Relaxed crystal structures

Sn2P2Se6 (Pc), relaxed in r2SCAN+rVV10:
{"group": "Pc", "cell": {"a": 6.867, "b": 7.734, "c": 11.947, "beta": 124.34}, "sites": [["Sn", "2a", 0, 0.119, 0], ["Sn", "2a", 0.4586, 0.3644, 0.508], ["P", "2a", 0.0754, 0.3598, 0.646], ["P", "2a", 0.3231, 0.1463, 0.7748], ["Se", "2a", 0.0941, 0.0602, 0.2617], ["Se", "2a", 0.3139, 0.4429, 0.1559], ["Se", "2a", 0.4811, 0.0552, 0.6675], ["Se", "2a", 0.5696, 0.2519, 0.9772], ["Se", "2a", 0.8277, 0.2422, 0.4472], ["Se", "2a", 0.9043, 0.453, 0.7437]]}

CaSnSe2 (R-3m), relaxed in r2SCAN+rVV10:
{"group": "R-3m", "cell": {"a": 4.213, "c": 20.917}, "sites": [["Ca", "3a", 0, 0, 0], ["Sn", "3b", 0, 0, 0.5], ["Se", "6c", 0, 0, 0.2526]]}

Sr3SnSe4 (I4132), relaxed in r2SCAN+rVV10:
{"group": "I4_132", "cell": {"a": 12.393}, "sites": [["Sn", "8a", 0.125, 0.125, 0.125], ["Sr", "24h", 0.125, 0.3738, 0.8762], ["Se", "24g", 0.125, 0.1227, 0.3727], ["Se", "8b", 0.875, 0.875, 0.875]]}

Ca3SnSe4 (I4132), relaxed in r2SCAN:
{"group": "I4_132", "cell": {"a": 11.954}, "sites": [["Sn", "8a", 0.125, 0.125, 0.125], ["Ca", "24h", 0.125, 0.3754, 0.8746], ["Se", "24g", 0.125, 0.1277, 0.3777], ["Se", "8b", 0.875, 0.875, 0.875]]}

Sr3SnSe4 (R-3m), relaxed in r2SCAN+rVV10:
{"group": "R-3m", "cell": {"a": 4.38, "c": 42.936}, "sites": [["Sn", "3a", 0, 0, 0], ["Sr", "3b", 0, 0, 0.5], ["Sr", "6c", 0, 0, 0.2511], ["Se", "6c", 0, 0, 0.1245], ["Se", "6c", 0, 0, 0.3736]]}

Sr3SnSe4 (I-43m), relaxed in r2SCAN+rVV10:
{"group": "I-43m", "cell": {"a": 12.393}, "sites": [["Sn", "8c", 0.124, 0.124, 0.124], ["Sr", "24g", 0.375, 0.375, 0.1264], ["Se", "8c", 0.8776, 0.8776, 0.8776], ["Se", "24g", 0.125, 0.125, 0.3728]]}

Ca2SnSe3 (Imm2), relaxed in r2SCAN:
{"group": "Imm2", "cell": {"a": 4.223, "b": 12.749, "c": 5.976}, "sites": [["Sn", "2a", 0, 0, 0.018], ["Ca", "4d", 0, 0.3345, 0.0118], ["Se", "2a", 0, 0, 0.5016], ["Se", "4d", 0, 0.3292, 0.5127]]}

Sr3SnSe4 (Pmm2), relaxed in r2SCAN:
{"group": "Pmm2", "cell": {"a": 4.388, "b": 12.469, "c": 4.44}, "sites": [["Sn", "1a", 0, 0, 0.055], ["Se", "1c", 0.5, 0, 0.4657], ["Se", "2g", 0, 0.2475, 0.0352], ["Sr", "2h", 0.5, 0.2472, 0.5331], ["Sr", "1b", 0, 0.5, 0.0367], ["Se", "1d", 0.5, 0.5, 0.5364]]}

Sr3SnSe4 (Pmm2), relaxed in r2SCAN+rVV10:
{"group": "Pmm2", "cell": {"a": 4.383, "b": 8.773, "c": 6.216}, "sites": [["Sn", "1a", 0, 0, 0.012], ["Se", "1a", 0, 0, 0.4588], ["Sr", "2h", 0.5, 0.2482, 0.4963], ["Se", "2h", 0.5, 0.2466, -0.0019], ["Sr", "1b", 0, 0.5, -0.0006], ["Se", "1b", 0, 0.5, 0.4996]]}

Ca4SnSe5 (I4), relaxed in r2SCAN:
{"group": "I4", "cell": {"a": 9.438, "c": 5.978}, "sites": [["Sn", "2a", 0, 0, 0.006], ["Se", "2a", 0, 0, 0.4764], ["Ca", "8c", 0.1999, 0.3974, -0.0057], ["Se", "8c", 0.3041, 0.102, -0.0047]]}

Sr2SnSe3 (Imm2), relaxed in r2SCAN+rVV10:
{"group": "Imm2", "cell": {"a": 4.371, "b": 13.131, "c": 6.218}, "sites": [["Sn", "2a", 0, 0, 0.012], ["Sr", "4d", 0, 0.3336, 0.9948], ["Se", "2a", 0, 0, 0.4569], ["Se", "4d", 0, 0.3353, 0.4969]]}
